Relaxed surfaces of NiCo7Fe8 (P4/mmm)

Miller indices refer to the conventional cell with roughly a = 2.8 Å, c = 22.8 Å. A slab's termination, or an adsorbate's site, needn't be the most stable one. Unless it was free, the lattice is the bulk crystal's, which may come from another functional.

A (001) slab (7 Co, 8 Fe and 1 Ni atoms, net moment 38 μB), relaxed in r2SCAN with the first 10 atoms held:
16
Lattice="2.8442 0 0 0 2.8442 0 0 0 35.3387" pbc="T T F"
Fe 1.422 1.422 11.301
Co 0 0 12.712
Fe 1.422 1.422 14.129
Co 0 0 15.545
Fe 1.422 1.422 16.961
Co 0 0 18.377
Fe 1.422 1.422 19.794
Co 0 0 21.21
Fe 1.422 1.422 22.626
Co 0 0 24.042
Ni 0 0 7.183
Fe 1.422 1.422 8.448
Co 0 0 9.891
Fe 1.422 1.422 25.453
Co 0 0 26.89
Fe 1.422 1.422 28.232

A (110) slab (42 Co, 48 Fe and 6 Ni atoms, net moment 222.3 μB), relaxed in r2SCAN:
96
Lattice="4.0223 0 0 0 22.6146 0 0 0 24.1957" pbc="T T F"
Fe 0 1.453 6.94
Fe 0 21.161 6.94
Fe 0 4.217 7.063
Fe 0 7.049 7.085
Fe 0 9.887 7.09
Fe 0 12.727 7.09
Fe 0 15.566 7.085
Fe 0 18.398 7.063
Ni 2.011 0 7.156
Co 2.011 2.801 7.181
Co 2.011 5.63 7.179
Co 2.011 8.468 7.181
Co 2.011 11.307 7.181
Co 2.011 14.147 7.181
Co 2.011 16.984 7.179
Co 2.011 19.814 7.181
Ni 0 0 8.887
Fe 2.011 1.394 9.072
Co 0 2.78 9.063
Fe 2.011 4.213 9.079
Co 0 5.623 9.096
Fe 2.011 7.046 9.081
Co 0 8.465 9.101
Fe 2.011 9.887 9.082
Co 0 11.307 9.102
Fe 2.011 12.728 9.082
Co 0 14.149 9.101
Fe 2.011 15.569 9.081
Co 0 16.992 9.096
Fe 2.011 18.401 9.079
Co 0 19.834 9.063
Fe 2.011 21.22 9.072
Fe 0 1.381 11.028
Fe 0 21.234 11.028
Co 2.011 2.766 11.107
Fe 0 4.197 11.09
Co 2.011 5.617 11.105
Fe 0 7.041 11.095
Co 2.011 8.463 11.104
Fe 0 9.885 11.096
Co 2.011 11.307 11.104
Fe 0 12.729 11.096
Co 2.011 14.152 11.104
Fe 0 15.574 11.095
Co 2.011 16.998 11.105
Fe 0 18.418 11.09
Co 2.011 19.848 11.107
Ni 2.011 0 11.193
Ni 0 0 13.003
Co 0 2.766 13.088
Fe 2.011 4.197 13.106
Co 0 5.617 13.091
Fe 2.011 7.041 13.101
Co 0 8.463 13.092
Fe 2.011 9.885 13.1
Co 0 11.307 13.092
Fe 2.011 12.729 13.1
Co 0 14.152 13.092
Fe 2.011 15.574 13.101
Co 0 16.998 13.091
Fe 2.011 18.418 13.106
Co 0 19.848 13.088
Fe 2.011 1.381 13.168
Fe 2.011 21.234 13.168
Fe 0 1.394 15.124
Co 2.011 2.78 15.133
Fe 0 4.213 15.117
Co 2.011 5.623 15.1
Fe 0 7.046 15.115
Co 2.011 8.465 15.095
Fe 0 9.887 15.114
Co 2.011 11.307 15.094
Fe 0 12.728 15.114
Co 2.011 14.149 15.095
Fe 0 15.569 15.115
Co 2.011 16.992 15.1
Fe 0 18.401 15.117
Co 2.011 19.834 15.133
Fe 0 21.22 15.124
Ni 2.011 0 15.308
Ni 0 0 17.039
Co 0 2.801 17.014
Co 0 5.63 17.017
Co 0 8.468 17.015
Co 0 11.307 17.015
Co 0 14.147 17.015
Co 0 16.984 17.017
Co 0 19.814 17.014
Fe 2.011 4.217 17.132
Fe 2.011 7.049 17.11
Fe 2.011 9.887 17.105
Fe 2.011 12.727 17.105
Fe 2.011 15.566 17.11
Fe 2.011 18.398 17.132
Fe 2.011 1.453 17.256
Fe 2.011 21.161 17.256

A (108) slab (42 Co, 48 Fe and 6 Ni atoms, net moment 223.7 μB), relaxed in r2SCAN:
96
Lattice="2.8442 0 0 0 32.0802 0 0 0 24.2004" pbc="T T F"
Fe 1.422 28.041 6.885
Fe 1.422 0.029 6.956
Fe 1.422 4.025 7.041
Co 0 2.009 7.12
Fe 1.422 8.029 7.079
Fe 1.422 12.038 7.117
Fe 1.422 24.053 7.12
Ni 0 30.074 7.104
Co 0 6.024 7.151
Co 0 10.033 7.19
Co 0 14.039 7.229
Fe 1.422 16.043 7.155
Fe 1.422 20.041 7.172
Co 0 26.078 7.212
Co 0 18.043 7.262
Co 0 22.05 7.253
Ni 0 28.142 8.914
Fe 1.422 2.003 9.018
Fe 1.422 30.107 8.997
Co 0 32.076 8.999
Co 0 4.003 9.054
Fe 1.422 6.007 9.053
Co 0 8.01 9.093
Fe 1.422 10.014 9.091
Co 0 12.018 9.131
Fe 1.422 14.023 9.13
Co 0 24.066 9.138
Fe 1.422 26.084 9.09
Co 0 16.027 9.169
Fe 1.422 18.032 9.164
Co 0 20.038 9.19
Fe 1.422 22.036 9.15
Co 0 1.971 11.036
Fe 1.422 28.016 10.982
Co 0 30.023 10.993
Fe 1.422 32.049 11.016
Fe 1.422 3.98 11.051
Co 0 5.984 11.076
Fe 1.422 7.989 11.088
Co 0 9.993 11.115
Fe 1.422 11.998 11.126
Fe 1.422 23.996 11.095
Ni 0 25.968 11.147
Co 0 14.003 11.153
Fe 1.422 16.009 11.164
Co 0 18.019 11.191
Fe 1.422 20.023 11.191
Co 0 22.03 11.2
Fe 1.422 1.95 13.036
Co 0 3.956 13.047
Co 0 28.009 13.001
Fe 1.422 30.017 13.009
Co 0 32.021 13.01
Fe 1.422 5.962 13.074
Co 0 7.966 13.086
Fe 1.422 9.971 13.112
Co 0 11.976 13.124
Fe 1.422 13.979 13.149
Ni 0 24.071 13.053
Fe 1.422 26.044 13.105
Co 0 15.988 13.164
Fe 1.422 17.99 13.185
Co 0 20.016 13.207
Fe 1.422 22.023 13.219
Co 0 1.932 15.031
Fe 1.422 28.003 15.05
Co 0 30.002 15.01
Fe 1.422 32.008 15.036
Fe 1.422 3.937 15.071
Co 0 5.941 15.069
Fe 1.422 7.945 15.11
Co 0 9.949 15.108
Fe 1.422 11.952 15.148
Co 0 13.956 15.146
Fe 1.422 23.955 15.11
Co 0 25.973 15.062
Fe 1.422 15.956 15.182
Co 0 17.963 15.202
Fe 1.422 19.933 15.203
Ni 0 21.897 15.287
Co 0 27.99 16.947
Co 0 31.996 16.938
Fe 1.422 1.916 17.045
Co 0 3.92 16.971
Co 0 7.926 17.01
Co 0 11.935 17.049
Co 0 23.962 16.989
Fe 1.422 29.999 17.028
Fe 1.422 5.922 17.083
Fe 1.422 9.93 17.121
Co 0 15.95 17.08
Ni 0 19.965 17.096
Fe 1.422 25.987 17.08
Fe 1.422 13.934 17.159
Fe 1.422 17.93 17.244
Fe 1.422 21.999 17.315

A (111) slab (42 Co, 48 Fe and 6 Ni atoms, net moment 223.5 μB), relaxed in r2SCAN with the first 36 atoms held:
96
Lattice="4.0223 0 0 2.0111 22.7039 0 0 0 26.034" pbc="T T F"
Co 2.011 19.557 10.828
Fe 4.022 20.937 10.951
Ni 2.011 22.348 11.076
Fe 2.011 1.054 11.202
Co 4.022 2.435 11.325
Fe 2.011 3.858 11.451
Co 4.022 5.264 11.576
Fe 2.011 6.674 11.702
Co 4.022 8.085 11.827
Fe 2.011 9.496 11.953
Co 4.022 10.907 12.078
Fe 2.011 12.317 12.204
Co 4.022 13.728 12.329
Fe 2.011 15.139 12.454
Co 4.022 16.549 12.58
Fe 2.011 17.955 12.705
Co 4.022 19.379 12.832
Fe 2.011 20.759 12.954
Ni 4.022 22.169 13.08
Fe 4.022 0.876 13.205
Co 2.011 2.256 13.328
Fe 4.022 3.68 13.455
Co 2.011 5.086 13.58
Fe 4.022 6.496 13.705
Co 2.011 7.907 13.83
Fe 4.022 9.318 13.956
Co 2.011 10.728 14.081
Fe 4.022 12.139 14.207
Co 2.011 13.55 14.332
Fe 4.022 14.96 14.458
Co 2.011 16.371 14.583
Fe 4.022 17.777 14.708
Co 2.011 19.2 14.835
Fe 4.022 20.581 14.958
Ni 2.011 21.991 15.083
Fe 2.011 0.698 15.208
Fe 2.011 1.498 7.197
Ni 4.022 0.187 7.255
Co 4.022 2.845 7.442
Fe 2.011 4.228 7.455
Co 4.022 5.627 7.676
Fe 2.011 7.041 7.702
Co 4.022 8.442 7.918
Fe 2.011 9.858 7.955
Co 4.022 11.258 8.17
Fe 2.011 12.671 8.205
Co 4.022 14.075 8.42
Fe 2.011 15.491 8.452
Co 4.022 16.895 8.669
Fe 2.011 18.307 8.7
Co 4.022 19.711 8.929
Fe 2.011 21.041 8.865
Ni 4.022 22.478 9.029
Fe 4.022 1.238 9.204
Co 2.011 2.625 9.343
Fe 4.022 4.06 9.45
Co 2.011 5.451 9.589
Fe 4.022 6.865 9.69
Co 2.011 8.267 9.836
Fe 4.022 9.679 9.939
Co 2.011 11.086 10.088
Fe 4.022 12.497 10.191
Co 2.011 13.905 10.337
Fe 4.022 15.315 10.44
Co 2.011 16.727 10.585
Fe 4.022 18.129 10.689
Co 4.022 2.068 15.328
Fe 2.011 3.503 15.467
Co 4.022 4.904 15.573
Fe 2.011 6.317 15.72
Co 4.022 7.727 15.822
Fe 2.011 9.135 15.969
Co 4.022 10.547 16.072
Fe 2.011 11.954 16.219
Co 4.022 13.367 16.322
Fe 2.011 14.77 16.465
Co 4.022 16.184 16.568
Fe 2.011 17.594 16.703
Co 4.022 19.024 16.816
Ni 4.022 21.825 17
Fe 2.011 20.469 17.111
Co 2.011 1.905 17.222
Fe 4.022 0.556 17.293
Fe 4.022 3.315 17.458
Co 2.011 4.728 17.486
Fe 4.022 6.138 17.706
Co 2.011 7.555 17.74
Fe 4.022 8.96 17.955
Co 2.011 10.376 17.988
Fe 4.022 11.774 18.203
Co 2.011 13.192 18.238
Fe 4.022 14.587 18.456
Co 2.011 16.006 18.476
Fe 4.022 17.382 18.69
Co 2.011 18.776 18.713
Fe 4.022 20.119 18.89

A (112) slab (42 Co, 48 Fe and 6 Ni atoms, net moment 223.3 μB), relaxed in r2SCAN:
96
Lattice="4.0223 0 0 0 22.9695 0 0 0 27.5046" pbc="T T F"
Fe 0 1.224 7.141
Co 2.011 2.515 7.478
Fe 0 3.901 7.6
Co 2.011 5.23 7.947
Fe 0 6.629 8.079
Co 2.011 7.994 8.421
Fe 0 9.399 8.57
Co 2.011 10.771 8.905
Ni 0 22.402 8.918
Fe 2.011 0.688 8.951
Fe 0 12.177 9.059
Co 0 2.121 9.315
Co 2.011 13.556 9.397
Fe 2.011 3.503 9.583
Fe 0 14.965 9.554
Co 0 4.883 9.836
Co 2.011 16.342 9.901
Fe 2.011 6.273 10.061
Fe 0 17.731 10.054
Co 0 7.654 10.314
Co 2.011 19.101 10.4
Fe 0 20.408 10.383
Fe 2.011 9.047 10.537
Ni 2.011 21.853 10.687
Co 0 10.433 10.798
Fe 0 0.355 10.984
Fe 2.011 11.829 11.023
Co 2.011 1.695 11.272
Co 0 13.217 11.287
Fe 0 3.116 11.544
Fe 2.011 14.616 11.518
Co 2.011 4.507 11.805
Co 0 16.009 11.792
Fe 0 5.906 12.041
Fe 2.011 17.408 12.03
Co 2.011 7.296 12.29
Co 0 18.818 12.285
Fe 0 8.687 12.523
Fe 2.011 20.19 12.53
Ni 0 21.554 12.551
Co 2.011 10.078 12.773
Fe 0 11.47 13.006
Fe 2.011 22.879 13.001
Co 0 1.321 13.233
Co 2.011 12.862 13.259
Fe 2.011 2.733 13.501
Fe 0 14.258 13.496
Co 0 4.14 13.747
Co 2.011 15.66 13.758
Fe 2.011 5.542 14.008
Fe 0 17.067 14.004
Co 0 6.937 14.246
Co 2.011 18.479 14.272
Fe 2.011 8.33 14.498
Fe 0 19.891 14.504
Co 0 9.722 14.732
Fe 2.011 11.113 14.982
Ni 2.011 21.215 14.954
Fe 0 22.58 14.974
Co 2.011 0.982 15.22
Co 0 12.504 15.214
Fe 0 2.392 15.475
Fe 2.011 13.894 15.464
Co 2.011 3.791 15.713
Co 0 15.293 15.7
Fe 0 5.184 15.986
Fe 2.011 16.684 15.96
Co 2.011 6.583 16.217
Co 0 18.105 16.232
Fe 0 7.971 16.482
Fe 2.011 19.445 16.52
Co 2.011 9.367 16.706
Ni 0 20.917 16.817
Fe 0 10.752 16.967
Co 0 0.699 17.105
Fe 2.011 22.361 17.122
Co 2.011 12.146 17.19
Fe 0 13.527 17.444
Fe 2.011 2.069 17.451
Co 0 3.458 17.604
Co 2.011 14.917 17.669
Fe 0 16.297 17.921
Fe 2.011 4.835 17.95
Co 0 6.244 18.108
Co 2.011 17.679 18.189
Fe 2.011 7.623 18.446
Co 0 9.029 18.599
Fe 0 19.111 18.553
Ni 2.011 20.367 18.587
Fe 2.011 10.401 18.934
Co 0 11.806 19.083
Fe 2.011 13.171 19.425
Co 0 14.57 19.558
Fe 2.011 15.899 19.905
Co 0 17.285 20.027
Fe 2.011 18.576 20.364

A (113) slab (42 Co, 48 Fe and 6 Ni atoms, net moment 224.2 μB), relaxed in r2SCAN with the first 39 atoms held:
96
Lattice="4.0223 0 0 2.0111 23.4056 0 0 0 27.0122" pbc="T T F"
Fe 2.011 8.52 11.198
Co 2.011 1.152 11.314
Fe 4.022 17.244 11.444
Co 4.022 9.888 11.563
Fe 4.022 2.533 11.682
Co 2.011 18.625 11.812
Fe 2.011 11.257 11.928
Co 2.011 3.896 12.046
Fe 4.022 19.964 12.17
Co 4.022 12.625 12.293
Fe 4.022 5.265 12.411
Ni 2.011 21.332 12.535
Fe 2.011 13.994 12.658
Co 2.011 6.633 12.776
Fe 4.022 22.7 12.9
Co 4.022 15.362 13.023
Fe 4.022 8.001 13.141
Co 4.022 0.633 13.257
Fe 2.011 16.725 13.387
Co 2.011 9.37 13.506
Fe 2.011 2.015 13.625
Co 4.022 18.106 13.755
Fe 4.022 10.738 13.871
Co 4.022 3.378 13.989
Fe 2.011 19.445 14.113
Co 2.011 12.107 14.236
Fe 2.011 4.746 14.354
Ni 4.022 20.814 14.478
Fe 4.022 13.475 14.601
Co 4.022 6.115 14.719
Fe 2.011 22.182 14.843
Co 2.011 14.844 14.966
Fe 2.011 7.483 15.084
Co 2.011 0.115 15.2
Fe 4.022 16.207 15.33
Co 4.022 8.851 15.449
Fe 4.022 1.496 15.568
Co 2.011 17.588 15.699
Fe 2.011 10.22 15.814
Fe 4.022 0.989 7.167
Co 2.011 2.253 7.593
Fe 4.022 3.629 7.825
Co 2.011 4.935 8.277
Fe 4.022 6.315 8.531
Co 4.022 13.701 8.536
Ni 2.011 22.472 8.81
Fe 2.011 0.317 8.925
Fe 2.011 15.099 8.85
Co 2.011 7.658 8.988
Fe 4.022 9.036 9.259
Co 4.022 16.392 9.256
Co 4.022 1.711 9.401
Fe 2.011 17.753 9.501
Co 2.011 10.393 9.707
Fe 2.011 3.078 9.762
Fe 4.022 11.753 10.001
Co 4.022 19.091 9.965
Co 4.022 4.432 10.128
Fe 2.011 20.403 10.124
Co 2.011 13.13 10.317
Fe 2.011 5.802 10.469
Ni 4.022 21.804 10.551
Fe 4.022 14.496 10.702
Co 4.022 7.157 10.846
Fe 2.011 23.213 10.95
Co 2.011 15.881 11.104
Co 2.011 2.861 15.919
Fe 4.022 18.931 16.062
Co 4.022 11.59 16.175
Fe 4.022 4.225 16.301
Fe 2.011 12.949 16.542
Ni 2.011 20.343 16.462
Co 2.011 5.593 16.641
Co 4.022 14.304 16.891
Fe 4.022 21.746 16.888
Fe 4.022 6.965 17.016
Co 2.011 23.056 17.045
Fe 2.011 15.664 17.255
Co 2.011 8.333 17.371
Fe 2.011 0.991 17.511
Co 4.022 17.028 17.612
Co 4.022 2.368 17.774
Fe 4.022 9.742 17.859
Co 2.011 11.072 18.06
Fe 2.011 18.424 18.093
Fe 2.011 3.706 18.234
Ni 4.022 19.679 18.197
Co 4.022 5.098 18.497
Fe 4.022 12.401 18.497
Co 2.011 13.797 18.735
Fe 2.011 6.42 18.936
Co 4.022 7.791 19.198
Fe 4.022 15.113 19.19
Co 2.011 16.489 19.422
Fe 2.011 9.139 19.567
Fe 4.022 17.754 19.847
